Relaxed crystal structures

SrCrSb (P4/nmm), relaxed in r2SCAN+rVV10:
{"group": "P4/nmm", "origin": 2, "cell": {"a": 4.662, "c": 7.512}, "sites": [["Sr", "2c", 0.25, 0.25, 0.3197], ["Cr", "2a", 0.75, 0.25, 0], ["Sb", "2c", 0.25, 0.25, 0.7803]]}

SrCrSb (P4/nmm), relaxed in HSE06:
{"group": "P4/nmm", "origin": 2, "cell": {"a": 4.702, "c": 7.578}, "sites": [["Sr", "2c", 0.25, 0.25, 0.3198], ["Cr", "2a", 0.75, 0.25, 0], ["Sb", "2c", 0.25, 0.25, 0.7768]]}

RbCrSb (P4/nmm), relaxed in r2SCAN+rVV10:
{"group": "P4/nmm", "origin": 2, "cell": {"a": 4.831, "c": 8.117}, "sites": [["Rb", "2c", 0.25, 0.25, 0.3497], ["Cr", "2a", 0.75, 0.25, 0], ["Sb", "2c", 0.25, 0.25, 0.8273]]}

KTiSb (P4/nmm), relaxed in r2SCAN+rVV10:
{"group": "P4/nmm", "origin": 2, "cell": {"a": 4.487, "c": 8.718}, "sites": [["K", "2c", 0.25, 0.25, 0.3606], ["Ti", "2a", 0.75, 0.25, 0], ["Sb", "2c", 0.25, 0.25, 0.7967]]}

LiMnSb (P4/nmm), relaxed in r2SCAN+rVV10:
{"group": "P4/nmm", "origin": 2, "cell": {"a": 4.049, "c": 7.104}, "sites": [["Mn", "2c", 0.25, 0.25, 0.3502], ["Li", "2a", 0.75, 0.25, 0], ["Sb", "2c", 0.25, 0.25, 0.731]]}

CaCrSb (P4/nmm), relaxed in r2SCAN+rVV10:
{"group": "P4/nmm", "origin": 2, "cell": {"a": 4.488, "c": 7.287}, "sites": [["Ca", "2c", 0.25, 0.25, 0.3202], ["Cr", "2a", 0.75, 0.25, 0], ["Sb", "2c", 0.25, 0.25, 0.7644]]}

YbCrSb (P4/nmm), relaxed in r2SCAN+rVV10:
{"group": "P4/nmm", "origin": 2, "cell": {"a": 4.38, "c": 7.279}, "sites": [["Yb", "2c", 0.25, 0.25, 0.3217], ["Cr", "2a", 0.75, 0.25, 0], ["Sb", "2c", 0.25, 0.25, 0.7544]]}

CaCrSb (P4/nmm), relaxed in r2SCAN:
{"group": "P4/nmm", "origin": 2, "cell": {"a": 4.512, "c": 7.317}, "sites": [["Ca", "2c", 0.25, 0.25, 0.3196], ["Cr", "2a", 0.75, 0.25, 0], ["Sb", "2c", 0.25, 0.25, 0.7648]]}
